Relaxed crystal structures

CdSnSCl2 (Cmcm), relaxed in r2SCAN+rVV10:
{"group": "Cmcm", "cell": {"a": 3.982, "b": 12.956, "c": 9.552}, "sites": [["Cd", "4a", 0, 0, 0], ["Sn", "4c", 0, 0.2958, 0.25], ["S", "4c", 0, 0.9309, 0.25], ["Cl", "8f", 0, 0.3602, 0.5431]]}

CdSnSeBr2 (Cmcm), relaxed in r2SCAN+rVV10:
{"group": "Cmcm", "cell": {"a": 4.14, "b": 13.67, "c": 9.977}, "sites": [["Cd", "4a", 0, 0, 0], ["Sn", "4c", 0, 0.2977, 0.25], ["Se", "4c", 0, 0.9324, 0.25], ["Br", "8f", 0, 0.3593, 0.5477]]}

InSnCl3 (Cmcm), relaxed in r2SCAN+rVV10:
{"group": "Cmcm", "cell": {"a": 4.202, "b": 12.978, "c": 10.58}, "sites": [["Sn", "4a", 0, 0, 0], ["In", "4c", 0, 0.2502, 0.25], ["Cl", "4c", 0, 0.9267, 0.25], ["Cl", "8f", 0, 0.3583, 0.552]]}

CdGeSeBr2 (Cmcm), relaxed in r2SCAN+rVV10:
{"group": "Cmcm", "cell": {"a": 3.917, "b": 13.897, "c": 10.056}, "sites": [["Cd", "4a", 0, 0, 0], ["Ge", "4c", 0, 0.3147, 0.25], ["Se", "4c", 0, 0.9353, 0.25], ["Br", "8f", 0, 0.3573, 0.5399]]}

CdGeSeBr2 (Cmc21), relaxed in r2SCAN+rVV10:
{"group": "Cmc2_1", "cell": {"a": 3.969, "b": 13.934, "c": 9.927}, "sites": [["Cd", "4a", 0, -0.0196, 0], ["Ge", "4a", 0, 0.3127, 0.2989], ["Se", "4a", 0, 0.9308, 0.2603], ["Br", "4a", 0, 0.3662, 0.5509], ["Br", "4a", 0, 0.3509, 0.9441]]}

CdSnSeCl2 (Cmcm), relaxed in r2SCAN+rVV10:
{"group": "Cmcm", "cell": {"a": 4.035, "b": 12.764, "c": 10.03}, "sites": [["Cd", "4a", 0, 0, 0], ["Sn", "4c", 0, 0.2888, 0.25], ["Se", "4c", 0, 0.9348, 0.25], ["Cl", "8f", 0, 0.3583, 0.5343]]}

CdSnSeBr2 (Pnma), relaxed in r2SCAN+rVV10:
{"group": "Pnma", "cell": {"a": 9.783, "b": 4.024, "c": 14.822}, "sites": [["Cd", "4c", 0.1671, 0.25, 0.0581], ["Sn", "4c", 0.4575, 0.75, 0.1799], ["Se", "4c", 0.2787, 0.25, 0.2196], ["Br", "4c", 0.34, 0.75, 0.9916], ["Br", "4c", 0.9729, 0.75, 0.1051]]}

CdSnSeBr2 (Pnma), relaxed in r2SCAN+rVV10:
{"group": "Pnma", "cell": {"a": 9.588, "b": 4.108, "c": 14.538}, "sites": [["Cd", "4c", 0.1668, 0.25, 0.0456], ["Sn", "4c", 0.5165, 0.75, 0.1319], ["Br", "4c", 0.312, 0.25, 0.208], ["Se", "4c", 0.341, 0.75, 0.9839], ["Br", "4c", 0.992, 0.75, 0.1127]]}

CdSnSeBr2 (Pnma), relaxed in r2SCAN+rVV10:
{"group": "Pnma", "cell": {"a": 10.247, "b": 4.103, "c": 13.854}, "sites": [["Cd", "4c", 0.1572, 0.25, 0.029], ["Sn", "4c", 0.508, 0.75, 0.1918], ["Br", "4c", 0.3181, 0.25, 0.2117], ["Br", "4c", 0.3333, 0.75, 0.9699], ["Se", "4c", 1.0242, 0.75, 0.1152]]}
